Relaxed crystal structures

YCu3Co4O12 (Im-3), relaxed in r2SCAN:
{"group": "Im-3", "cell": {"a": 7.08}, "sites": [["Y", "2a", 0, 0, 0], ["Cu", "6b", 0, 0.5, 0.5], ["Co", "8c", 0.25, 0.25, 0.25], ["O", "24g", 0, 0.1734, 0.3037]]}

CuMn3Cr4O12 (Imm2), relaxed in r2SCAN:
{"group": "Imm2", "cell": {"a": 7.292, "b": 7.338, "c": 7.297}, "sites": [["Cu", "2a", 0, 0, 0], ["Mn", "2a", 0, 0, 0.4147], ["Mn", "2b", 0, 0.5, 0.4145], ["Mn", "2b", 0, 0.5, 0.9158], ["Cr", "8e", 0.2464, 0.2461, 0.6649], ["O", "4c", 0.1751, 0, 0.215], ["O", "4c", 0.1837, 0, 0.5943], ["O", "4d", 0, 0.3129, 0.0955], ["O", "4d", 0, 0.3145, 0.7327], ["O", "8e", 0.1891, 0.3197, 0.4136]]}
